Relaxed structures from a DFT study of an adlayer of EtCp on Si-terminated IrSi(011) (axes b < a < c)

They can include metastable forms and reference structures, such as a clean host or a free molecule. Learned potentials proposed many of the starting structures, and made any amorphous part.

A slab (C14H18Ir48Si48), relaxed in rev-vdW-DF2 with the first 48 atoms held:
128
Lattice="13.176 0 0 -5.5698 11.9409 0 0 0 27.5" pbc="T T F"
Si 6.923 2.416 6
Si -0.296 2.818 6
Si 2.237 5.401 6
Si 8.194 5.803 6
Si -2.449 8.386 6
Si 3.507 8.788 6
Si 6.04 11.371 6
Si -1.179 11.774 6
Ir 0.398 0.6 6.788
Ir 4.62 2.107 6.788
Ir 8.888 3.585 6.788
Ir -0.066 5.092 6.788
Ir 4.201 6.571 6.788
Ir 8.423 8.078 6.788
Ir -0.485 9.556 6.788
Ir 3.737 11.063 6.788
Ir 6.696 0.194 7.05
Ir 10.963 1.672 7.05
Ir 2.009 3.179 7.05
Ir 6.277 4.657 7.05
Ir -2.677 6.164 7.05
Ir 1.59 7.643 7.05
Ir 5.812 9.15 7.05
Ir -3.096 10.628 7.05
Si 2.703 0.961 7.837
Si 8.66 1.364 7.837
Si 11.193 3.947 7.837
Si 3.973 4.349 7.837
Si 6.506 6.932 7.837
Si -0.713 7.334 7.837
Si 1.82 9.917 7.837
Si 7.777 10.319 7.837
Si 12.434 0.724 8.916
Si 5.215 1.126 8.916
Si 7.747 3.709 8.916
Si 0.528 4.111 8.916
Si 3.061 6.694 8.916
Si 9.018 7.096 8.916
Si -1.625 9.68 8.916
Si 4.331 10.082 8.916
Ir 10.131 0.415 9.704
Ir 1.222 1.894 9.704
Ir 5.444 3.401 9.704
Ir 9.712 4.879 9.704
Ir 0.758 6.386 9.704
Ir 5.025 7.864 9.704
Ir -3.929 9.371 9.704
Ir 0.339 10.849 9.704
Ir 7.523 1.501 9.943
Ir -1.374 2.963 9.89
Ir 2.835 4.488 9.907
Ir 7.117 5.958 9.904
Ir -1.85 7.471 9.943
Ir 2.429 8.933 9.89
Ir 6.638 10.459 9.907
Ir -2.255 11.928 9.904
Si 3.51 2.264 10.725
Si 9.538 2.641 10.709
Si -1.188 5.258 10.728
Si 4.819 5.631 10.722
Si 7.313 8.234 10.725
Si 0.165 8.612 10.709
Si 2.615 11.229 10.728
Si -4.554 11.602 10.722
Si 0.084 2.092 11.867
Si 6.11 2.453 11.86
Si 8.627 5.08 11.908
Si 1.397 5.46 11.912
Si 3.887 8.063 11.867
Si -3.263 8.424 11.86
Si -0.746 11.051 11.908
Si 5.2 11.431 11.912
Ir 10.952 1.81 12.544
Ir 6.287 4.799 12.547
Ir 1.579 7.78 12.544
Ir -3.086 10.769 12.547
Ir 6.807 0.259 12.648
Ir 2.136 3.237 12.552
Ir -2.566 6.229 12.647
Ir 5.939 9.207 12.552
Ir 8.348 2.824 12.688
Ir -0.531 4.271 12.703
Ir -1.025 8.795 12.687
Ir 3.272 10.241 12.703
Ir 4.17 1.316 12.792
Ir 3.666 5.824 12.782
Ir 7.974 7.286 12.792
Ir 7.469 11.795 12.782
Si 1.836 1.019 13.395
Si 4.395 3.598 13.386
Si 5.639 6.989 13.395
Si 8.198 9.569 13.386
Si 9.106 0.605 13.56
Si 10.334 3.944 13.581
Si -0.267 6.576 13.559
Si 0.961 9.914 13.581
C 6.87 0.202 14.866
C -2.503 6.173 14.866
H 6.142 0.963 15.17
H -3.232 6.934 15.169
C 8.317 0.481 15.321
C 10.348 4.745 15.344
C -1.057 6.452 15.32
C 0.976 10.715 15.344
H 1.407 4.745 15.641
H 5.211 10.712 15.639
H 8.449 1.429 15.868
H 9.381 4.628 15.858
H -0.925 7.401 15.868
H 0.009 10.598 15.858
C -0.617 5.222 16.047
C 3.188 11.191 16.046
C -1.614 4.305 16.08
C 2.19 10.274 16.08
H 10.847 1.127 16.423
H 1.47 7.1 16.427
H -1.512 3.309 16.519
C 0.792 5.033 16.519
H 2.292 9.279 16.518
C 4.597 11.001 16.517
C 10.789 0.306 17.154
H 0.832 4.176 17.211
C 1.413 6.278 17.157
H 4.636 10.145 17.21
H 11.813 0.098 17.495
H 2.437 6.071 17.499
H 10.203 0.655 18.018
H 0.827 6.625 18.022

A slab (C14H18Ir48Si48), relaxed in rev-vdW-DF2 with the first 48 atoms held:
128
Lattice="13.176 0 0 -5.5698 11.9409 0 0 0 27.5" pbc="T T F"
Si 6.923 2.416 6
Si -0.296 2.818 6
Si 2.237 5.401 6
Si 8.194 5.803 6
Si -2.449 8.386 6
Si 3.507 8.788 6
Si 6.04 11.371 6
Si -1.179 11.774 6
Ir 0.398 0.6 6.788
Ir 4.62 2.107 6.788
Ir 8.888 3.585 6.788
Ir -0.066 5.092 6.788
Ir 4.201 6.571 6.788
Ir 8.423 8.078 6.788
Ir -0.485 9.556 6.788
Ir 3.737 11.063 6.788
Ir 6.696 0.194 7.05
Ir 10.963 1.672 7.05
Ir 2.009 3.179 7.05
Ir 6.277 4.657 7.05
Ir -2.677 6.164 7.05
Ir 1.59 7.643 7.05
Ir 5.812 9.15 7.05
Ir -3.096 10.628 7.05
Si 2.703 0.961 7.837
Si 8.66 1.364 7.837
Si 11.193 3.947 7.837
Si 3.973 4.349 7.837
Si 6.506 6.932 7.837
Si -0.713 7.334 7.837
Si 1.82 9.917 7.837
Si 7.777 10.319 7.837
Si 12.434 0.724 8.916
Si 5.215 1.126 8.916
Si 7.747 3.709 8.916
Si 0.528 4.111 8.916
Si 3.061 6.694 8.916
Si 9.018 7.096 8.916
Si -1.625 9.68 8.916
Si 4.331 10.082 8.916
Ir 10.131 0.415 9.704
Ir 1.222 1.894 9.704
Ir 5.444 3.401 9.704
Ir 9.712 4.879 9.704
Ir 0.758 6.386 9.704
Ir 5.025 7.864 9.704
Ir -3.929 9.371 9.704
Ir 0.339 10.849 9.704
Ir 7.512 1.492 9.899
Ir -1.373 2.971 9.943
Ir 2.832 4.481 9.907
Ir 7.112 5.947 9.894
Ir -1.857 7.479 9.894
Ir 2.429 8.941 9.906
Ir 6.634 10.463 9.941
Ir -2.255 11.928 9.899
Si 3.503 2.266 10.741
Si 9.518 2.634 10.712
Si -1.195 5.278 10.692
Si 4.816 5.636 10.719
Si 7.3 8.246 10.707
Si 0.128 8.617 10.73
Si 2.628 11.222 10.721
Si -4.529 11.594 10.697
Si 0.092 2.088 11.867
Si 6.089 2.426 11.873
Si 8.596 5.037 11.898
Si 1.431 5.434 11.877
Si 3.923 8.034 11.909
Si -3.289 8.441 11.905
Si -0.806 11.05 11.883
Si 5.175 11.433 11.893
Ir 6.821 0.215 12.544
Ir 6.258 4.771 12.508
Ir -2.559 6.216 12.523
Ir 10.972 1.791 12.632
Ir 2.13 3.218 12.583
Ir 1.58 7.769 12.555
Ir 5.921 9.21 12.614
Ir -3.11 10.761 12.551
Ir 8.332 2.799 12.679
Ir -0.533 4.273 12.686
Ir 7.955 7.232 12.672
Ir 3.276 10.236 12.745
Ir 7.453 11.765 12.689
Ir 4.163 1.3 12.795
Ir 3.661 5.805 12.753
Ir -1.03 8.801 12.782
Si 1.812 0.978 13.407
Si 4.394 3.585 13.408
Si -0.318 6.543 13.385
Si 0.947 9.96 13.411
Si 10.314 4.012 13.543
Si 8.206 9.53 13.541
Si 9.031 0.586 13.563
Si 5.667 6.936 13.561
C 5.995 9.142 14.849
C 10.873 1.844 14.867
H 11.866 1.494 15.172
H 5.265 9.902 15.151
C 9.693 0.969 15.328
C 10.527 3.28 15.32
C 5.673 7.714 15.325
C 7.442 9.418 15.308
H 6.922 0.874 15.703
H -3.264 7.775 15.661
H 4.697 7.592 15.822
H 7.579 10.373 15.843
H 9.968 0.06 15.89
H 11.335 3.803 15.858
C 8.746 1.893 16.03
C 9.226 3.161 16.026
C 6.876 7.278 16.08
C 7.873 8.194 16.052
H 6.286 3.25 16.243
H 8.694 4.029 16.419
C 7.42 1.418 16.531
H 6.967 6.282 16.523
C 9.277 8.014 16.54
H -3.257 10.102 16.558
C 6.491 2.516 17.04
H 9.322 7.131 17.198
C -3.314 9.242 17.244
H 7.583 0.655 17.316
H 5.53 2.094 17.365
H -2.293 9.037 17.596
H 6.929 3.056 17.894
H -3.923 9.535 18.112

A slab (C21H27Ir48Si48), relaxed in rev-vdW-DF2 with the first 48 atoms held:
144
Lattice="13.176 0 0 -5.5698 11.9409 0 0 0 27.5" pbc="T T F"
Si 6.923 2.416 6
Si -0.296 2.818 6
Si 2.237 5.401 6
Si 8.194 5.803 6
Si -2.449 8.386 6
Si 3.507 8.788 6
Si 6.04 11.371 6
Si -1.179 11.774 6
Ir 0.398 0.6 6.788
Ir 4.62 2.107 6.788
Ir 8.888 3.585 6.788
Ir -0.066 5.092 6.788
Ir 4.201 6.571 6.788
Ir 8.423 8.078 6.788
Ir -0.485 9.556 6.788
Ir 3.737 11.063 6.788
Ir 6.696 0.194 7.05
Ir 10.963 1.672 7.05
Ir 2.009 3.179 7.05
Ir 6.277 4.657 7.05
Ir -2.677 6.164 7.05
Ir 1.59 7.643 7.05
Ir 5.812 9.15 7.05
Ir -3.096 10.628 7.05
Si 2.703 0.961 7.837
Si 8.66 1.364 7.837
Si 11.193 3.947 7.837
Si 3.973 4.349 7.837
Si 6.506 6.932 7.837
Si -0.713 7.334 7.837
Si 1.82 9.917 7.837
Si 7.777 10.319 7.837
Si 12.434 0.724 8.916
Si 5.215 1.126 8.916
Si 7.747 3.709 8.916
Si 0.528 4.111 8.916
Si 3.061 6.694 8.916
Si 9.018 7.096 8.916
Si -1.625 9.68 8.916
Si 4.331 10.082 8.916
Ir 10.131 0.415 9.704
Ir 1.222 1.894 9.704
Ir 5.444 3.401 9.704
Ir 9.712 4.879 9.704
Ir 0.758 6.386 9.704
Ir 5.025 7.864 9.704
Ir -3.929 9.371 9.704
Ir 0.339 10.849 9.704
Ir 7.513 1.496 9.933
Ir -1.373 2.965 9.896
Ir 2.844 4.513 9.949
Ir 7.125 5.955 9.875
Ir -1.859 7.47 9.905
Ir 2.423 8.923 9.891
Ir 6.626 10.45 9.894
Ir -2.26 11.925 9.932
Si 3.495 2.276 10.693
Si 9.526 2.634 10.677
Si -1.195 5.248 10.718
Si 4.854 5.632 10.682
Si 7.309 8.237 10.708
Si 0.131 8.615 10.703
Si 2.616 11.22 10.698
Si -4.551 11.591 10.709
Si 0.06 2.034 11.903
Si 6.045 2.426 11.887
Si 8.549 5.046 11.861
Si 1.341 5.364 11.858
Si 3.871 7.957 11.92
Si -3.33 8.415 11.909
Si -0.783 10.988 11.882
Si 5.157 11.368 11.902
Ir 6.227 4.751 12.426
Ir 10.922 1.755 12.513
Ir 2.09 3.139 12.491
Ir -2.589 6.178 12.549
Ir 1.531 7.714 12.513
Ir 5.895 9.134 12.49
Ir 6.777 0.222 12.578
Ir -3.105 10.716 12.581
Ir 4.126 1.259 12.688
Ir 8.309 2.773 12.655
Ir 3.556 5.672 12.698
Ir 7.935 7.223 12.72
Ir -1.057 8.752 12.713
Ir 3.236 10.174 12.667
Ir 7.416 11.72 12.678
Ir -0.566 4.238 12.765
Si 10.265 3.929 13.382
Si -0.338 6.526 13.406
Si 5.655 6.88 13.494
Si 0.944 9.887 13.543
Si 9.059 0.532 13.555
Si 1.77 0.981 13.566
Si 4.344 3.52 13.558
Si 8.096 9.516 13.559
C 6.799 0.205 14.791
C -3.132 10.709 14.788
C 3.84 5.745 14.916
H 6.067 0.971 15.08
H -2.143 10.33 15.075
H 2.85 6.13 15.19
C 2.143 0.193 15.307
C 8.231 0.486 15.309
C 4.167 4.316 15.348
C 5.041 6.588 15.306
C -4.297 9.838 15.298
C 0.891 10.726 15.28
H 7.812 6.618 15.559
H 3.016 0.707 15.745
H -3.987 8.878 15.748
H -0.106 10.62 15.743
H 8.355 1.475 15.785
H 4.828 7.549 15.798
H 3.345 3.792 15.863
C 5.475 4.408 16.039
C 5.982 5.665 16.01
H 2.074 8.203 16.015
H 8.416 4.251 16.138
C 0.969 0.042 16.202
H 6.1 9.967 16.172
C 2.026 10.313 16.158
C 8.081 10.723 16.2
C 2.995 11.257 16.165
H 6 3.533 16.426
C 7.342 6.114 16.434
H 0.537 0.882 16.747
H 3.944 11.173 16.693
C 2.027 8.97 16.816
C 8.267 5.006 16.927
C 6.875 10.221 16.926
H 9.254 5.412 17.194
H 7.245 6.908 17.199
H 1.043 8.81 17.296
H 4.133 8.869 17.373
H 7.129 9.258 17.408
H 11.543 0.184 17.497
H 7.857 4.499 17.813
C 3.142 8.738 17.831
C 6.313 11.187 17.965
H 3.096 7.718 18.24
H 5.459 10.746 18.496
H 3.066 9.447 18.669
H 7.077 11.445 18.712

A slab (C21H27Ir48Si48), relaxed in rev-vdW-DF2 with the first 48 atoms held:
144
Lattice="13.176 0 0 -5.5698 11.9409 0 0 0 27.5" pbc="T T F"
Si 6.923 2.416 6
Si -0.296 2.818 6
Si 2.237 5.401 6
Si 8.194 5.803 6
Si -2.449 8.386 6
Si 3.507 8.788 6
Si 6.04 11.371 6
Si -1.179 11.774 6
Ir 0.398 0.6 6.788
Ir 4.62 2.107 6.788
Ir 8.888 3.585 6.788
Ir -0.066 5.092 6.788
Ir 4.201 6.571 6.788
Ir 8.423 8.078 6.788
Ir -0.485 9.556 6.788
Ir 3.737 11.063 6.788
Ir 6.696 0.194 7.05
Ir 10.963 1.672 7.05
Ir 2.009 3.179 7.05
Ir 6.277 4.657 7.05
Ir -2.677 6.164 7.05
Ir 1.59 7.643 7.05
Ir 5.812 9.15 7.05
Ir -3.096 10.628 7.05
Si 2.703 0.961 7.837
Si 8.66 1.364 7.837
Si 11.193 3.947 7.837
Si 3.973 4.349 7.837
Si 6.506 6.932 7.837
Si -0.713 7.334 7.837
Si 1.82 9.917 7.837
Si 7.777 10.319 7.837
Si 12.434 0.724 8.916
Si 5.215 1.126 8.916
Si 7.747 3.709 8.916
Si 0.528 4.111 8.916
Si 3.061 6.694 8.916
Si 9.018 7.096 8.916
Si -1.625 9.68 8.916
Si 4.331 10.082 8.916
Ir 10.131 0.415 9.704
Ir 1.222 1.894 9.704
Ir 5.444 3.401 9.704
Ir 9.712 4.879 9.704
Ir 0.758 6.386 9.704
Ir 5.025 7.864 9.704
Ir -3.929 9.371 9.704
Ir 0.339 10.849 9.704
Ir 7.508 1.514 9.874
Ir -1.375 2.971 9.897
Ir 2.819 4.477 9.887
Ir 7.111 5.952 9.933
Ir -1.857 7.47 9.904
Ir 2.441 8.956 9.945
Ir 6.618 10.449 9.883
Ir -2.265 11.916 9.934
Si 3.491 2.283 10.682
Si 9.497 2.642 10.689
Si -1.188 5.248 10.723
Si 4.826 5.609 10.705
Si 7.3 8.26 10.691
Si 0.109 8.62 10.717
Si 2.604 11.258 10.668
Si -4.553 11.587 10.709
Si 0.073 2.033 11.907
Si 6.043 2.443 11.892
Si 8.561 5.039 11.86
Si 1.379 5.364 11.866
Si 3.885 7.936 11.883
Si -3.31 8.42 11.915
Si -0.808 10.972 11.894
Si 5.137 11.342 11.905
Ir 6.803 0.199 12.432
Ir 10.913 1.743 12.478
Ir 2.11 3.162 12.509
Ir -2.575 6.182 12.547
Ir 1.53 7.693 12.464
Ir 5.904 9.122 12.499
Ir 4.126 1.228 12.646
Ir 6.272 4.73 12.597
Ir -3.117 10.711 12.619
Ir 8.317 2.776 12.721
Ir 3.626 5.722 12.676
Ir 7.931 7.215 12.665
Ir 3.199 10.086 12.666
Ir 7.404 11.716 12.663
Ir -0.555 4.233 12.768
Ir -1.033 8.764 12.779
Si 10.292 3.925 13.374
Si -0.316 6.519 13.418
Si 8.97 0.562 13.496
Si 1.786 0.988 13.54
Si 4.307 3.497 13.555
Si 5.598 6.939 13.556
Si 8.091 9.494 13.555
Si 0.932 9.952 13.578
C 6.236 4.735 14.803
C -3.201 10.739 14.84
C 3.213 10.348 14.857
H 7.244 4.414 15.096
H 3.977 9.602 15.106
H -2.205 10.402 15.151
C 2.006 0.228 15.299
C 5.106 3.806 15.288
C 5.866 6.148 15.307
C -4.36 9.84 15.314
C 1.789 10.062 15.344
C 3.523 11.773 15.288
H -0.576 1.738 15.642
H 10.106 0.005 15.69
H 5.443 2.856 15.729
H 2.812 0.748 15.846
H 6.691 6.668 15.824
H -4.054 8.911 15.823
H 1.659 9.071 15.812
H 3.34 7.615 15.859
C 0.71 0.1 16.035
H 7.831 2.359 16.007
C 4.24 4.668 16.132
C 4.624 5.965 16.121
C 7.909 10.75 16.063
C 7.957 0.251 16.159
C 1.426 11.237 16.175
H 1.526 2.788 16.433
C -0.056 1.294 16.516
H 6.966 10.417 16.506
H 3.335 4.304 16.624
C 3.866 7.118 16.698
H 5.494 8.573 16.745
H 0.467 11.321 16.689
C 7.94 1.597 16.808
H 12.328 0.963 17.209
H 8.938 1.794 17.243
C 0.811 2.378 17.163
H 3.078 6.739 17.369
C 4.735 8.15 17.423
H 5.856 1.612 17.469
H 0.19 3.213 17.517
H 4.124 8.983 17.8
C 6.864 1.793 17.872
H 1.379 1.984 18.02
H 6.882 2.82 18.265
H 5.264 7.697 18.276
H 7.013 1.101 18.714

A slab (C21H27Ir48Si48), relaxed in rev-vdW-DF2 with the first 48 atoms held:
144
Lattice="13.176 0 0 -5.5698 11.9409 0 0 0 27.5" pbc="T T F"
Si 6.923 2.416 6
Si -0.296 2.818 6
Si 2.237 5.401 6
Si 8.194 5.803 6
Si -2.449 8.386 6
Si 3.507 8.788 6
Si 6.04 11.371 6
Si -1.179 11.774 6
Ir 0.398 0.6 6.788
Ir 4.62 2.107 6.788
Ir 8.888 3.585 6.788
Ir -0.066 5.092 6.788
Ir 4.201 6.571 6.788
Ir 8.423 8.078 6.788
Ir -0.485 9.556 6.788
Ir 3.737 11.063 6.788
Ir 6.696 0.194 7.05
Ir 10.963 1.672 7.05
Ir 2.009 3.179 7.05
Ir 6.277 4.657 7.05
Ir -2.677 6.164 7.05
Ir 1.59 7.643 7.05
Ir 5.812 9.15 7.05
Ir -3.096 10.628 7.05
Si 2.703 0.961 7.837
Si 8.66 1.364 7.837
Si 11.193 3.947 7.837
Si 3.973 4.349 7.837
Si 6.506 6.932 7.837
Si -0.713 7.334 7.837
Si 1.82 9.917 7.837
Si 7.777 10.319 7.837
Si 12.434 0.724 8.916
Si 5.215 1.126 8.916
Si 7.747 3.709 8.916
Si 0.528 4.111 8.916
Si 3.061 6.694 8.916
Si 9.018 7.096 8.916
Si -1.625 9.68 8.916
Si 4.331 10.082 8.916
Ir 10.131 0.415 9.704
Ir 1.222 1.894 9.704
Ir 5.444 3.401 9.704
Ir 9.712 4.879 9.704
Ir 0.758 6.386 9.704
Ir 5.025 7.864 9.704
Ir -3.929 9.371 9.704
Ir 0.339 10.849 9.704
Ir 7.518 1.502 9.94
Ir -1.357 2.992 9.949
Ir 2.819 4.474 9.893
Ir 7.112 5.948 9.934
Ir -1.86 7.482 9.873
Ir 2.425 8.931 9.891
Ir 6.63 10.459 9.895
Ir -2.258 11.923 9.906
Si 3.512 2.265 10.714
Si 9.518 2.637 10.702
Si -1.193 5.286 10.681
Si 4.821 5.618 10.699
Si 7.293 8.255 10.672
Si 0.128 8.617 10.7
Si 2.607 11.228 10.711
Si -4.552 11.585 10.719
Si 0.057 1.992 11.859
Si 6.047 2.442 11.895
Si 8.574 5.011 11.89
Si 1.333 5.376 11.917
Si 3.879 7.987 11.897
Si -3.289 8.392 11.858
Si -0.776 10.998 11.912
Si 5.178 11.369 11.902
Ir -2.571 6.162 12.422
Ir 10.902 1.737 12.5
Ir 2.104 3.158 12.52
Ir 1.537 7.711 12.472
Ir 5.908 9.152 12.504
Ir -3.119 10.718 12.55
Ir 6.791 0.224 12.621
Ir 6.268 4.745 12.588
Ir 4.141 1.254 12.735
Ir 8.329 2.78 12.7
Ir -0.605 4.13 12.698
Ir 3.61 5.745 12.664
Ir 7.934 7.213 12.651
Ir -1.059 8.752 12.709
Ir 3.242 10.175 12.664
Ir 7.442 11.73 12.768
Si 1.814 0.962 13.412
Si 8.153 9.473 13.382
Si -0.396 6.543 13.483
Si 5.589 6.952 13.546
Si 0.944 9.863 13.546
Si 9.081 0.532 13.551
Si 4.315 3.554 13.561
Si 10.286 3.944 13.561
C 6.86 0.135 14.85
C 6.235 4.775 14.804
C -0.659 4.427 14.916
H 7.232 4.421 15.095
H 6.136 0.896 15.164
H 0.099 3.684 15.193
C 8.309 0.395 15.316
C 5.074 3.893 15.304
C -0.387 5.87 15.297
C 5.908 6.203 15.304
C 0.953 10.646 15.311
C 11.08 4.139 15.351
H -1.529 8.404 15.522
H 5.184 10.623 15.624
H 5.386 2.95 15.787
H 0.58 6.08 15.778
H 6.762 6.73 15.764
H -0.023 10.533 15.811
H 8.447 1.337 15.874
H 10.945 3.182 15.881
H 2.272 3.991 16.031
C 10.625 5.374 16.034
C -1.612 6.351 16.002
C 3.161 11.094 16.038
C 2.153 10.189 16.058
C 4.232 4.778 16.166
C 4.707 6.045 16.164
H 9.273 7.985 16.207
H 9.612 5.494 16.421
C -1.752 7.779 16.418
H 10.838 1 16.516
H 2.241 9.184 16.482
C 4.566 10.878 16.51
H 4.244 6.888 16.68
C 2.996 4.259 16.829
C -3.122 8.167 16.963
H -0.956 8.032 17.144
C 10.763 0.147 17.208
H -3.151 9.235 17.224
H 4.596 9.992 17.166
H 3.233 3.298 17.323
H 2.091 6.173 17.362
H 6.211 11.855 17.55
C 2.348 5.21 17.83
H -3.379 7.59 17.864
H 10.171 0.463 18.08
H 1.421 4.782 18.238
H 3.026 5.422 18.67

A slab (C21H27Ir48Si48), relaxed in rev-vdW-DF2 with the first 48 atoms held:
144
Lattice="13.176 0 0 -5.5698 11.9409 0 0 0 27.5" pbc="T T F"
Si 6.923 2.416 6
Si -0.296 2.818 6
Si 2.237 5.401 6
Si 8.194 5.803 6
Si -2.449 8.386 6
Si 3.507 8.788 6
Si 6.04 11.371 6
Si -1.179 11.774 6
Ir 0.398 0.6 6.788
Ir 4.62 2.107 6.788
Ir 8.888 3.585 6.788
Ir -0.066 5.092 6.788
Ir 4.201 6.571 6.788
Ir 8.423 8.078 6.788
Ir -0.485 9.556 6.788
Ir 3.737 11.063 6.788
Ir 6.696 0.194 7.05
Ir 10.963 1.672 7.05
Ir 2.009 3.179 7.05
Ir 6.277 4.657 7.05
Ir -2.677 6.164 7.05
Ir 1.59 7.643 7.05
Ir 5.812 9.15 7.05
Ir -3.096 10.628 7.05
Si 2.703 0.961 7.837
Si 8.66 1.364 7.837
Si 11.193 3.947 7.837
Si 3.973 4.349 7.837
Si 6.506 6.932 7.837
Si -0.713 7.334 7.837
Si 1.82 9.917 7.837
Si 7.777 10.319 7.837
Si 12.434 0.724 8.916
Si 5.215 1.126 8.916
Si 7.747 3.709 8.916
Si 0.528 4.111 8.916
Si 3.061 6.694 8.916
Si 9.018 7.096 8.916
Si -1.625 9.68 8.916
Si 4.331 10.082 8.916
Ir 10.131 0.415 9.704
Ir 1.222 1.894 9.704
Ir 5.444 3.401 9.704
Ir 9.712 4.879 9.704
Ir 0.758 6.386 9.704
Ir 5.025 7.864 9.704
Ir -3.929 9.371 9.704
Ir 0.339 10.849 9.704
Ir 7.508 1.514 9.874
Ir -1.375 2.971 9.897
Ir 2.819 4.477 9.887
Ir 7.111 5.952 9.934
Ir -1.857 7.47 9.904
Ir 2.44 8.955 9.945
Ir 6.618 10.449 9.883
Ir -2.265 11.916 9.934
Si 3.491 2.283 10.682
Si 9.497 2.642 10.688
Si -1.188 5.248 10.723
Si 4.826 5.609 10.705
Si 7.3 8.26 10.691
Si 0.109 8.62 10.718
Si 2.604 11.258 10.668
Si -4.553 11.587 10.708
Si 0.072 2.033 11.906
Si 6.043 2.444 11.892
Si 8.56 5.039 11.861
Si 1.378 5.364 11.866
Si 3.884 7.935 11.883
Si -3.311 8.421 11.915
Si -0.808 10.972 11.894
Si 5.136 11.342 11.904
Ir 6.802 0.199 12.432
Ir 10.912 1.743 12.477
Ir 2.11 3.162 12.508
Ir -2.575 6.182 12.547
Ir 1.529 7.693 12.465
Ir 5.903 9.122 12.498
Ir 4.126 1.228 12.645
Ir 6.272 4.73 12.599
Ir -3.118 10.711 12.621
Ir 8.316 2.776 12.721
Ir 3.625 5.722 12.676
Ir 7.931 7.215 12.665
Ir 3.198 10.086 12.666
Ir 7.403 11.716 12.661
Ir -0.556 4.233 12.768
Ir -1.033 8.765 12.78
Si 10.292 3.925 13.373
Si -0.316 6.519 13.418
Si 8.97 0.562 13.495
Si 1.785 0.989 13.539
Si 4.307 3.496 13.554
Si 5.597 6.939 13.557
Si 8.09 9.494 13.554
Si 0.93 9.954 13.579
C 6.231 4.736 14.806
C -3.206 10.742 14.842
C 3.212 10.349 14.857
H 7.24 4.419 15.1
H 3.974 9.601 15.105
H -2.21 10.408 15.155
C 1.996 0.23 15.299
C 5.103 3.804 15.289
C 5.854 6.149 15.309
C -4.364 9.84 15.314
C 1.788 10.066 15.345
C 3.526 11.772 15.287
H -0.617 1.714 15.622
H 10.11 0.002 15.686
H 5.442 2.855 15.731
H 6.674 6.67 15.832
H 3.321 7.607 15.833
H -4.057 8.912 15.824
H 1.655 9.077 15.815
H 2.797 0.752 15.851
C 0.696 0.1 16.027
H 7.845 2.362 16.013
C 4.229 4.663 16.127
C 4.607 5.963 16.113
C 7.9 10.748 16.058
C 7.963 0.254 16.161
C 1.428 11.243 16.176
H 1.476 2.809 16.368
C -0.08 1.292 16.498
H 6.956 10.412 16.497
H 3.322 4.297 16.613
C 3.837 7.113 16.68
H 5.458 8.575 16.749
H 0.47 11.329 16.692
C 7.953 1.599 16.812
C 0.777 2.4 17.114
H 12.316 0.962 17.206
H 8.954 1.79 17.243
H 3.041 6.731 17.339
C 4.692 8.149 17.416
H 5.872 1.623 17.482
H 0.148 3.232 17.463
H 4.071 8.98 17.784
C 6.883 1.798 17.881
H 1.363 2.03 17.971
H 6.908 2.823 18.277
H 5.209 7.699 18.277
H 7.032 1.101 18.72
